Relaxed crystal structures

ZnBe2N2 (P42/nmc), relaxed in r2SCAN:
{"group": "P4_2/nmc", "origin": 1, "cell": {"a": 3.023, "c": 9.189}, "sites": [["Zn", "2a", 0, 0, 0], ["N", "4d", 0, 0.5, 0.1544], ["Be", "4c", 0, 0, 0.2661]]}

ZnBe2N2 (P-4m2), relaxed in r2SCAN:
{"group": "P-4m2", "cell": {"a": 2.998, "c": 4.668}, "sites": [["Zn", "1a", 0, 0, 0], ["N", "2g", 0, 0.5, 0.3112], ["Be", "1c", 0.5, 0.5, 0.5], ["Be", "1d", 0, 0, 0.5]]}

Li2ZnN2 (P42/nmc), relaxed in r2SCAN:
{"group": "P4_2/nmc", "origin": 1, "cell": {"a": 3.35, "c": 9.293}, "sites": [["Zn", "2a", 0, 0, 0], ["N", "4d", 0, 0.5, 0.122], ["Li", "4c", 0, 0, 0.2681]]}

ZnBe2N2 (P2/m), relaxed in r2SCAN:
{"group": "P2/m", "cell": {"a": 5.242, "b": 2.916, "c": 6.31, "beta": 121.78}, "sites": [["Zn", "2m", 0.2703, 0, 0.0482], ["N", "2m", 0.0457, 0, 0.3009], ["N", "2n", 0.5317, 0.5, 0.2915], ["Be", "2m", 0.7638, 0, 0.3688], ["Be", "2n", 0.2502, 0.5, 0.3745]]}
